Relaxed structures from a DFT study of the gas-phase ligand exchange RuOF4 + SiH3N(CH3)2 → RuO(N(CH3)2)F3 + SiH3F

They can include metastable forms and fragments. Learned potentials proposed many of the starting structures.

A free molecule (2 C, 3 F, 6 H, 1 N, 1 O and 1 Ru atoms, singlet), relaxed in ωB97X-D3(BJ):
14
pbc="F F F"
Ru 0.02 1.213 1.061
C 1.115 -1.114 -0.28
H 1.382 -1.15 -1.349
H 0.793 -2.119 0.041
H 1.985 -0.804 0.303
N 0.001 -0.185 -0.097
C -1.183 -0.487 -0.911
H -1.048 -1.487 -1.347
H -2.093 -0.478 -0.3
H -1.302 0.249 -1.717
F 1.867 0.961 1.316
F 0.584 2.902 0.561
F -1.568 1.792 0.235
O -0.554 0.706 2.484

A free molecule (2 C, 3 F, 6 H, 1 N, 1 O and 1 Ru atoms, triplet), relaxed in ωB97X-D3(BJ):
14
pbc="F F F"
Ru 0.17 1.241 1.148
C 1.169 -0.85 -0.942
H 1.036 -0.744 -2.034
H 1.184 -1.931 -0.714
H 2.116 -0.392 -0.635
N 0.064 -0.232 -0.26
C -1.253 -0.733 -0.557
H -1.662 -1.198 0.358
H -1.907 0.119 -0.812
H -1.247 -1.464 -1.378
F -0.853 2.283 0.021
F -0.073 2.574 2.471
F -0.543 0.031 2.344
O 1.798 1.298 0.99

The reactants' complex (2 C, 4 F, 9 H, 1 N, 1 O, 1 Ru and 1 Si atoms, singlet), relaxed in ωB97X-D3(BJ):
19
pbc="F F F"
Ru -0.553 -1.573 -0.743
F -0.839 -0.089 -1.97
F -2.307 -1.161 -0.225
F -1.303 -2.641 -2.038
F 1.046 -1.734 -1.707
O -0.114 -2.407 0.548
C 1.621 0.081 0.457
H 1.878 -0.769 1.106
H 2.113 -0.046 -0.514
H 1.96 1.014 0.932
N 0.149 0.141 0.267
C -0.524 0.292 1.584
H -0.204 1.237 2.047
H -1.611 0.296 1.441
H -0.245 -0.544 2.241
Si -0.253 1.614 -0.788
H 0.636 1.784 -1.949
H 0.249 2.623 0.203
H -1.697 1.881 -0.891
